Relaxed crystal structures

Ca8CoSi8F48 (P1), relaxed in r2SCAN:
{"group": "P1", "cell": {"a": 10.729, "b": 11.298, "c": 10.968, "alpha": 58.78, "beta": 57.23, "gamma": 58.62}, "sites": [["Co", "1a", -0.0926, 0.014, 0.1737], ["Si", "1a", -0.0128, -0.0172, 0.9477], ["Si", "1a", 0.479, -0.0032, 0.0046], ["Si", "1a", 0.0105, 0.509, -0.0145], ["Si", "1a", -0.0009, 0.0024, 0.5068], ["Si", "1a", 0.4994, 0.5012, 0.0045], ["Si", "1a", 0.5207, 0.006, 0.4741], ["Si", "1a", -0.012, 0.4953, 0.5012], ["Si", "1a", 0.4927, 0.4997, 0.5083], ["Ca", "1a", 0.2469, 0.2524, 0.2396], ["Ca", "1a", 0.7206, 0.3, 0.2734], ["Ca", "1a", 0.2551, 0.7273, 0.2923], ["Ca", "1a", 0.2188, 0.2446, 0.7595], ["Ca", "1a", 0.7687, 0.7478, 0.2209], ["Ca", "1a", 0.7171, 0.2668, 0.7355], ["Ca", "1a", 0.292, 0.729, 0.7142], ["Ca", "1a", 0.7549, 0.7466, 0.7522], ["F", "1a", 0.9075, 0.2072, 0.0961], ["F", "1a", 0.8416, 0.0841, 0.6361], ["F", "1a", 0.9763, 0.5925, 0.0972], ["F", "1a", 0.8626, 0.5943, 0.6213], ["F", "1a", 0.3568, 0.0735, 0.1437], ["F", "1a", 0.419, 0.1297, 0.5668], ["F", "1a", 0.3648, 0.6125, 0.1126], ["F", "1a", 0.3342, 0.6543, 0.5166], ["F", "1a", 0.1336, 0.8424, 0.8905], ["F", "1a", 0.1566, 0.9201, 0.3799], ["F", "1a", 0.0481, 0.4243, 0.874], ["F", "1a", 0.1149, 0.3964, 0.3811], ["F", "1a", 0.6042, 0.9211, 0.8644], ["F", "1a", 0.6289, 0.8864, 0.3742], ["F", "1a", 0.6333, 0.3881, 0.8966], ["F", "1a", 0.6535, 0.3463, 0.498], ["F", "1a", 0.0236, 0.8495, 0.289], ["F", "1a", 0.0929, 0.8993, 0.6323], ["F", "1a", 0.118, 0.3517, 0.0818], ["F", "1a", 0.0519, 0.3529, 0.642], ["F", "1a", 0.5853, 0.8636, 0.1159], ["F", "1a", 0.6148, 0.8917, 0.5971], ["F", "1a", 0.5619, 0.3753, 0.1509], ["F", "1a", 0.4957, 0.4865, 0.668], ["F", "1a", 0.931, 0.1173, 0.8045], ["F", "1a", 0.9029, 0.1076, 0.3834], ["F", "1a", 0.899, 0.665, 0.8918], ["F", "1a", 0.9213, 0.6338, 0.362], ["F", "1a", 0.3691, 0.128, 0.8961], ["F", "1a", 0.4303, 0.1222, 0.3477], ["F", "1a", 0.44, 0.6276, 0.8554], ["F", "1a", 0.4933, 0.514, 0.3456], ["F", "1a", 0.137, 0.0553, 0.8739], ["F", "1a", 0.0757, 0.1348, 0.4343], ["F", "1a", 0.1712, 0.5603, 0.8581], ["F", "1a", 0.1301, 0.5579, 0.4465], ["F", "1a", 0.5842, 0.1084, 0.9245], ["F", "1a", 0.6691, 0.0842, 0.3551], ["F", "1a", 0.6324, 0.5801, 0.937], ["F", "1a", 0.6109, 0.6037, 0.3992], ["F", "1a", 0.8609, 0.9052, -0.0125], ["F", "1a", 0.9222, 0.8705, 0.5803], ["F", "1a", 0.8443, 0.4656, 0.118], ["F", "1a", 0.8493, 0.4253, 0.561], ["F", "1a", 0.3705, 0.8899, 0.0826], ["F", "1a", 0.3838, 0.923, 0.5841], ["F", "1a", 0.3675, 0.4222, 0.07], ["F", "1a", 0.3761, 0.3963, 0.6144]]}
